Relaxed structures: P4/nmm CaHI(001) on P-3m1 CaMg2Sb2(0001)

6 cells of CaHI(001) on 5 of CaMg2Sb2(0001), with [010] along [1-100]; the film is strained by +0.4% and −3.4% in the plane and +2.3% along its normal. The learned potential PET-MAD placed the film on the substrate, for up to three pairs of terminations. DFT then relaxed up to 6 Å on each side of the interface, with the rest of the substrate held and the rest of the film rigid, and the same atoms of each slab alone.

The interface (51 Ca, 36 H, 36 I, 30 Mg and 30 Sb atoms), relaxed in r2SCAN+rVV10:
183
Lattice="0 8.0572 0 -11.6295 -4.0286 0 0 0 60.48" pbc="T T F"
Mg -9.306 -2.681 6.819
Mg -6.981 1.347 6.819
Mg -2.329 1.347 6.819
Mg -4.655 5.376 6.819
Mg -0.003 5.376 6.819
Sb -6.979 -1.34 7.413
Sb -9.305 2.689 7.413
Sb -4.653 2.689 7.413
Sb -0.001 2.689 7.413
Sb -2.327 6.717 7.413
Ca -11.626 -4.027 9.37
Ca -9.3 0.002 9.37
Ca -4.648 0.002 9.37
Ca -6.974 4.031 9.37
Ca -2.322 4.031 9.37
Sb -9.304 -2.686 11.197
Sb -6.978 1.343 11.197
Sb -2.326 1.343 11.197
Sb -4.652 5.371 11.197
Sb 0 5.371 11.197
Mg -6.978 -1.343 12.124
Mg -9.304 2.686 12.124
Mg -4.652 2.686 12.124
Mg 0 2.686 12.124
Mg -2.326 6.714 12.124
Mg -9.304 -2.686 14.102
Mg -6.978 1.343 14.102
Mg -2.326 1.343 14.102
Mg -4.652 5.371 14.102
Mg 0 5.371 14.102
Sb -6.978 -1.343 15.029
Sb -9.304 2.686 15.029
Sb -4.652 2.686 15.029
Sb 0 2.686 15.029
Sb -2.326 6.714 15.029
Ca -9.304 0 16.882
Ca -4.652 0 16.882
Ca 0 0 16.882
Ca -6.978 4.029 16.882
Ca -2.326 4.029 16.882
Sb -9.304 -2.686 18.734
Sb -6.978 1.343 18.734
Sb -2.326 1.343 18.734
Sb -4.652 5.371 18.734
Sb 0 5.371 18.734
Mg -6.978 -1.343 19.662
Mg -9.304 2.686 19.662
Mg -4.652 2.686 19.662
Mg 0 2.686 19.662
Mg -2.326 6.714 19.662
Mg -9.304 -2.686 21.64
Mg -6.978 1.343 21.64
Mg -2.326 1.343 21.64
Mg -4.652 5.371 21.64
Mg 0 5.371 21.64
Sb -6.977 -1.346 22.56
Sb -9.304 2.683 22.56
Sb -4.652 2.682 22.565
Sb 0.001 2.682 22.566
Sb -2.326 6.712 22.559
Ca -9.301 -0.002 24.398
Ca -4.654 -0.019 24.399
Ca -6.981 4.026 24.398
Ca -2.326 4.035 24.397
Ca 0.001 8.038 24.399
Sb -9.28 -2.695 26.311
Sb -7.004 1.333 26.312
Sb -2.328 1.333 26.296
Sb -4.641 5.362 26.335
Sb -0.013 5.362 26.335
Mg -11.617 -1.355 26.918
Mg -4.666 2.674 26.919
Mg -6.961 -1.346 26.987
Mg -9.322 2.683 26.988
Mg -2.327 6.715 27.003
I -10.086 -0.926 30.138
I -6.209 -0.933 30.119
I -10.063 3.095 30.118
I -6.185 3.103 30.137
I -2.321 7.125 30.128
I -2.321 3.111 30.16
Ca -8.138 1.082 31.728
Ca -4.262 1.094 31.738
Ca -0.381 1.094 31.738
Ca -8.133 5.111 31.728
Ca -4.26 5.103 31.732
Ca -0.383 5.102 31.732
H -8.135 -0.932 32.945
H -4.262 -0.929 32.936
H -8.137 3.096 32.944
H -0.381 7.128 32.935
H -10.072 -2.954 32.959
H -10.073 1.086 32.963
H -6.2 1.075 32.959
H -2.321 1.071 32.96
H -4.261 3.095 32.96
H -0.381 3.095 32.96
H -6.199 5.114 32.963
H -2.321 5.12 32.967
Ca -10.072 -0.933 34.188
Ca -6.198 -0.934 34.194
Ca -10.073 3.094 34.194
Ca -6.199 3.096 34.188
Ca -2.321 3.097 34.186
Ca -2.321 7.122 34.195
I -8.136 1.08 35.78
I -4.259 1.08 35.78
I -0.383 1.08 35.78
I -8.136 5.109 35.78
I -4.259 5.109 35.78
I -0.383 5.109 35.78
I -10.074 -0.934 39.04
I -6.198 -0.934 39.04
I -10.074 3.095 39.04
I -6.198 3.095 39.04
I -2.321 3.095 39.04
I -2.321 7.123 39.04
Ca -8.136 1.08 40.648
Ca -4.259 1.08 40.648
Ca -0.383 1.08 40.648
Ca -8.136 5.109 40.648
Ca -4.259 5.109 40.648
Ca -0.383 5.109 40.648
H -10.074 -2.948 41.891
H -8.136 -0.934 41.891
H -4.259 -0.934 41.891
H -10.074 1.08 41.891
H -6.198 1.08 41.891
H -2.321 1.08 41.891
H -8.136 3.095 41.891
H -4.259 3.095 41.891
H -0.383 3.095 41.891
H -6.198 5.109 41.891
H -2.321 5.109 41.891
H -0.383 7.123 41.891
Ca -10.074 -0.934 43.134
Ca -6.198 -0.934 43.134
Ca -10.074 3.095 43.134
Ca -6.198 3.095 43.134
Ca -2.321 3.095 43.134
Ca -2.321 7.123 43.134
I -8.136 1.08 44.743
I -4.259 1.08 44.743
I -0.383 1.08 44.743
I -8.136 5.109 44.743
I -4.259 5.109 44.743
I -0.383 5.109 44.743
I -10.074 -0.934 48.002
I -6.198 -0.934 48.002
I -10.074 3.095 48.002
I -6.198 3.095 48.002
I -2.321 3.095 48.002
I -2.321 7.123 48.002
Ca -8.136 1.08 49.611
Ca -4.259 1.08 49.611
Ca -0.383 1.08 49.611
Ca -8.136 5.109 49.611
Ca -4.259 5.109 49.611
Ca -0.383 5.109 49.611
H -8.124 -0.933 50.835
H -4.248 -0.933 50.835
H -8.124 3.095 50.835
H -4.248 3.095 50.835
H -0.371 3.095 50.835
H -0.371 7.124 50.835
H -10.075 -2.956 50.85
H -10.075 1.073 50.85
H -6.199 1.073 50.85
H -2.322 1.073 50.85
H -6.199 5.101 50.85
H -2.322 5.101 50.85
Ca -10.062 -0.943 52.085
Ca -6.185 -0.943 52.085
Ca -10.062 3.086 52.085
Ca -6.185 3.086 52.085
Ca -2.309 3.086 52.085
Ca -2.309 7.114 52.085
I -8.122 1.073 53.707
I -4.245 1.073 53.707
I -0.369 1.073 53.707
I -8.122 5.102 53.707
I -4.245 5.102 53.707
I -0.369 5.102 53.707

The strained slab of P4/nmm CaHI(001) alone (36 Ca, 36 H and 36 I atoms), relaxed in r2SCAN+rVV10:
108
Lattice="0 8.0572 0 -11.6295 -4.0286 0 0 0 38.4" pbc="T T F"
I -10.073 -0.948 7.4
I -6.195 -0.947 7.401
I -10.071 3.082 7.401
I -6.195 3.08 7.401
I -2.319 3.08 7.401
I -2.32 7.109 7.402
Ca -8.136 1.067 9.019
Ca -4.259 1.068 9.021
Ca -0.382 1.067 9.02
Ca -8.135 5.096 9.018
Ca -4.259 5.095 9.02
Ca -0.383 5.095 9.018
H -8.134 -0.949 10.248
H -4.258 -0.949 10.248
H -8.134 3.079 10.247
H -4.258 3.08 10.248
H -0.381 3.079 10.247
H -0.381 7.108 10.248
H -10.074 -2.961 10.261
H -10.075 1.067 10.261
H -6.199 1.068 10.261
H -2.321 1.067 10.261
H -6.198 5.095 10.262
H -2.321 5.095 10.262
Ca -10.073 -0.948 11.492
Ca -6.196 -0.949 11.49
Ca -10.073 3.08 11.489
Ca -6.197 3.081 11.491
Ca -2.32 3.081 11.492
Ca -2.32 7.109 11.489
I -8.132 1.065 13.073
I -4.255 1.065 13.073
I -0.379 1.065 13.073
I -8.132 5.093 13.073
I -4.255 5.093 13.073
I -0.379 5.093 13.073
I -10.07 -0.95 16.333
I -6.194 -0.949 16.333
I -10.07 3.079 16.333
I -6.194 3.079 16.333
I -2.317 3.079 16.333
I -2.317 7.108 16.333
Ca -8.132 1.065 17.941
Ca -4.255 1.065 17.941
Ca -0.379 1.065 17.941
Ca -8.132 5.093 17.941
Ca -4.255 5.093 17.941
Ca -0.379 5.093 17.941
H -10.07 -2.964 19.184
H -8.132 -0.95 19.184
H -4.255 -0.95 19.184
H -10.07 1.065 19.184
H -6.194 1.065 19.184
H -2.317 1.065 19.184
H -8.132 3.079 19.184
H -4.255 3.079 19.184
H -0.379 3.079 19.184
H -6.194 5.093 19.184
H -2.317 5.093 19.184
H -0.379 7.108 19.184
Ca -10.07 -0.95 20.427
Ca -6.194 -0.949 20.427
Ca -10.07 3.079 20.427
Ca -6.194 3.079 20.427
Ca -2.317 3.079 20.427
Ca -2.317 7.108 20.427
I -8.132 1.065 22.036
I -4.255 1.065 22.036
I -0.379 1.065 22.036
I -8.132 5.093 22.036
I -4.255 5.093 22.036
I -0.379 5.093 22.036
I -10.07 -0.95 25.295
I -6.194 -0.949 25.295
I -10.07 3.079 25.295
I -6.194 3.079 25.295
I -2.317 3.079 25.295
I -2.317 7.108 25.295
Ca -8.132 1.065 26.904
Ca -4.255 1.065 26.904
Ca -0.379 1.065 26.904
Ca -8.132 5.093 26.904
Ca -4.255 5.093 26.904
Ca -0.379 5.093 26.904
H -10.071 -2.971 28.143
H -8.121 -0.949 28.128
H -4.244 -0.949 28.128
H -10.071 1.057 28.143
H -6.195 1.057 28.143
H -2.318 1.057 28.143
H -8.121 3.08 28.128
H -4.244 3.08 28.128
H -0.368 3.08 28.128
H -6.195 5.086 28.143
H -2.318 5.086 28.143
H -0.368 7.108 28.128
Ca -10.058 -0.959 29.378
Ca -6.182 -0.959 29.378
Ca -10.058 3.07 29.378
Ca -6.182 3.07 29.378
Ca -2.305 3.07 29.378
Ca -2.305 7.099 29.378
I -8.118 1.057 31
I -4.242 1.058 31
I -0.365 1.058 31
I -8.118 5.086 31
I -4.242 5.086 31
I -0.365 5.086 31
